Relaxed structures from a DFT study of the surface groups on AlN(10-10), with one F on each top Al and one H on each top N

They can include metastable forms, forms that only their symmetry keeps from distorting, and reference structures, such as a clean host or a free molecule. Many lattices were held, and may come from another functional. Learned potentials proposed many of the starting structures, and made any amorphous part.

A slab (48 Al, 12 F, 12 H and 48 N atoms), relaxed in rev-vdW-DF2 with the first 60 atoms held:
120
Lattice="10.556 0 0 -4.6853 8.7729 0 0 0 22" pbc="T T F"
F 1.662 0.183 4.75
F 4.399 1.645 4.75
F 7.137 3.107 4.75
F -0.681 4.57 4.75
F 2.057 6.031 4.75
F 4.794 7.494 4.75
H 8.136 1.237 5.387
H 0.318 2.699 5.386
H 3.056 4.161 5.386
H 5.794 5.623 5.387
H -2.025 7.085 5.387
H 0.713 8.548 5.387
Al 1.38 0.71 6.302
N 8.307 0.917 6.347
Al 4.118 2.172 6.302
N 0.489 2.379 6.347
Al 6.856 3.635 6.302
N 3.227 3.841 6.347
Al -0.962 5.097 6.302
N 5.964 5.304 6.347
Al 1.775 6.559 6.302
N -1.854 6.766 6.347
Al 4.513 8.021 6.302
N 0.884 8.228 6.347
Al 6.636 0.751 7.2
N 3.015 0.944 7.217
Al -1.182 2.213 7.2
N 5.753 2.406 7.217
Al 1.556 3.675 7.2
N -2.066 3.868 7.217
Al 4.294 5.137 7.2
N 0.672 5.33 7.217
Al -3.524 6.599 7.2
N 3.41 6.792 7.217
Al -0.787 8.061 7.2
N -4.408 8.254 7.217
Al 0 0 9
N 6.924 0.213 8.986
Al 2.738 1.462 9
N -0.895 1.675 8.986
Al 5.476 2.924 9
N 1.843 3.137 8.986
Al -2.343 4.386 9
N 4.581 4.599 8.986
Al 0.395 5.848 9
N -3.237 6.062 8.986
Al 3.133 7.311 9
N -0.5 7.524 8.986
Al 5.278 0.001 9.89
N 1.646 0.213 9.9
Al 8.015 1.463 9.89
N 4.383 1.675 9.9
Al 0.197 2.925 9.89
N 7.121 3.137 9.901
Al 2.935 4.387 9.89
N -0.697 4.6 9.9
Al 5.673 5.849 9.89
N 2.041 6.062 9.9
Al -2.146 7.311 9.89
N 4.778 7.524 9.9
Al 1.37 0.73 11.703
N 8.292 0.945 11.69
Al 4.108 2.192 11.703
N 0.474 2.407 11.69
Al 6.845 3.654 11.703
N 3.212 3.87 11.69
Al -0.973 5.116 11.703
N 5.949 5.332 11.69
Al 1.765 6.578 11.703
N -1.869 6.794 11.69
Al 4.503 8.04 11.703
N 0.869 8.256 11.69
Al 6.649 0.729 12.604
N 3.014 0.945 12.619
Al -1.17 2.19 12.604
N 5.752 2.407 12.619
Al 1.568 3.652 12.604
N -2.066 3.869 12.619
Al 4.306 5.115 12.604
N 0.672 5.331 12.619
Al -3.512 6.577 12.604
N 3.409 6.794 12.619
Al -0.774 8.039 12.604
N -4.409 8.256 12.619
Al -0.009 0.017 14.414
N 6.923 0.216 14.398
Al 2.729 1.479 14.413
N -0.896 1.678 14.398
Al 5.467 2.941 14.413
N 1.842 3.139 14.398
Al -2.351 4.403 14.414
N 4.58 4.602 14.398
Al 0.387 5.865 14.414
N -3.238 6.064 14.398
Al 3.124 7.328 14.413
N -0.5 7.526 14.398
N 1.659 0.189 15.285
Al 8.027 1.441 15.33
N 4.397 1.651 15.284
Al 0.209 2.903 15.329
N 7.134 3.113 15.285
Al 2.948 4.365 15.328
N -0.684 4.575 15.285
Al 5.685 5.827 15.329
N 2.054 6.037 15.284
Al -2.133 7.289 15.329
N 4.792 7.5 15.285
Al 0.605 8.752 15.328
H 4.218 1.985 16.25
H 1.48 0.523 16.25
H 6.956 3.448 16.25
H -0.862 4.91 16.25
H 1.876 6.371 16.25
H 4.613 7.834 16.25
F 8.317 0.902 16.895
F 0.492 2.363 16.896
F 3.235 3.829 16.895
F 5.969 5.288 16.895
F -1.853 6.747 16.895
F 0.892 8.211 16.894

A slab (48 Al, 12 F, 12 H and 48 N atoms), relaxed in PBEsol with the first 60 atoms held:
120
Lattice="10.556 0 0 -4.6853 8.7729 0 0 0 22" pbc="T T F"
F 1.662 0.183 4.75
F 4.399 1.645 4.75
F 7.137 3.107 4.75
F -0.681 4.57 4.75
F 2.057 6.031 4.75
F 4.794 7.494 4.75
H 8.136 1.237 5.387
H 0.318 2.699 5.386
H 3.056 4.161 5.386
H 5.794 5.623 5.387
H -2.025 7.085 5.387
H 0.713 8.548 5.387
Al 1.38 0.71 6.302
N 8.307 0.917 6.347
Al 4.118 2.172 6.302
N 0.489 2.379 6.347
Al 6.856 3.635 6.302
N 3.227 3.841 6.347
Al -0.962 5.097 6.302
N 5.964 5.304 6.347
Al 1.775 6.559 6.302
N -1.854 6.766 6.347
Al 4.513 8.021 6.302
N 0.884 8.228 6.347
Al 6.636 0.751 7.2
N 3.015 0.944 7.217
Al -1.182 2.213 7.2
N 5.753 2.406 7.217
Al 1.556 3.675 7.2
N -2.066 3.868 7.217
Al 4.294 5.137 7.2
N 0.672 5.33 7.217
Al -3.524 6.599 7.2
N 3.41 6.792 7.217
Al -0.787 8.061 7.2
N -4.408 8.254 7.217
Al 0 0 9
N 6.924 0.213 8.986
Al 2.738 1.462 9
N -0.895 1.675 8.986
Al 5.476 2.924 9
N 1.843 3.137 8.986
Al -2.343 4.386 9
N 4.581 4.599 8.986
Al 0.395 5.848 9
N -3.237 6.062 8.986
Al 3.133 7.311 9
N -0.5 7.524 8.986
Al 5.278 0.001 9.89
N 1.646 0.213 9.9
Al 8.015 1.463 9.89
N 4.383 1.675 9.9
Al 0.197 2.925 9.89
N 7.121 3.137 9.901
Al 2.935 4.387 9.89
N -0.697 4.6 9.9
Al 5.673 5.849 9.89
N 2.041 6.062 9.9
Al -2.146 7.311 9.89
N 4.778 7.524 9.9
Al 1.369 0.731 11.697
N 8.292 0.945 11.685
Al 4.107 2.193 11.697
N 0.474 2.407 11.685
Al 6.845 3.655 11.697
N 3.212 3.869 11.685
Al -0.973 5.117 11.697
N 5.949 5.332 11.685
Al 1.764 6.579 11.697
N -1.869 6.794 11.685
Al 4.502 8.041 11.697
N 0.869 8.256 11.685
Al 6.648 0.73 12.592
N 3.014 0.945 12.607
Al -1.17 2.192 12.592
N 5.752 2.407 12.608
Al 1.568 3.653 12.592
N -2.066 3.869 12.607
Al 4.305 5.116 12.592
N 0.671 5.331 12.608
Al -3.513 6.578 12.592
N 3.409 6.794 12.608
Al -0.775 8.04 12.592
N -4.409 8.256 12.607
Al -0.009 0.018 14.397
N 6.922 0.216 14.382
Al 2.729 1.479 14.398
N -0.896 1.679 14.381
Al 5.466 2.942 14.398
N 1.842 3.14 14.382
Al -2.352 4.404 14.397
N 4.579 4.603 14.382
Al 0.386 5.866 14.398
N -3.239 6.065 14.382
Al 3.124 7.328 14.398
N -0.501 7.527 14.382
N 1.658 0.19 15.266
Al 8.027 1.443 15.305
N 4.396 1.652 15.267
Al 0.208 2.905 15.305
N 7.134 3.114 15.266
Al 2.947 4.366 15.305
N -0.685 4.576 15.266
Al 5.684 5.829 15.305
N 2.053 6.038 15.267
Al -2.134 7.291 15.305
N 4.791 7.501 15.266
Al 0.604 8.753 15.305
H 1.47 0.541 16.226
H 4.208 2.003 16.226
H 6.947 3.465 16.226
H -0.872 4.927 16.226
H 1.866 6.389 16.226
H 4.604 7.852 16.226
F 8.323 0.887 16.858
F 0.505 2.35 16.858
F 3.244 3.812 16.859
F 5.981 5.274 16.858
F -1.838 6.736 16.858
F 0.9 8.197 16.858
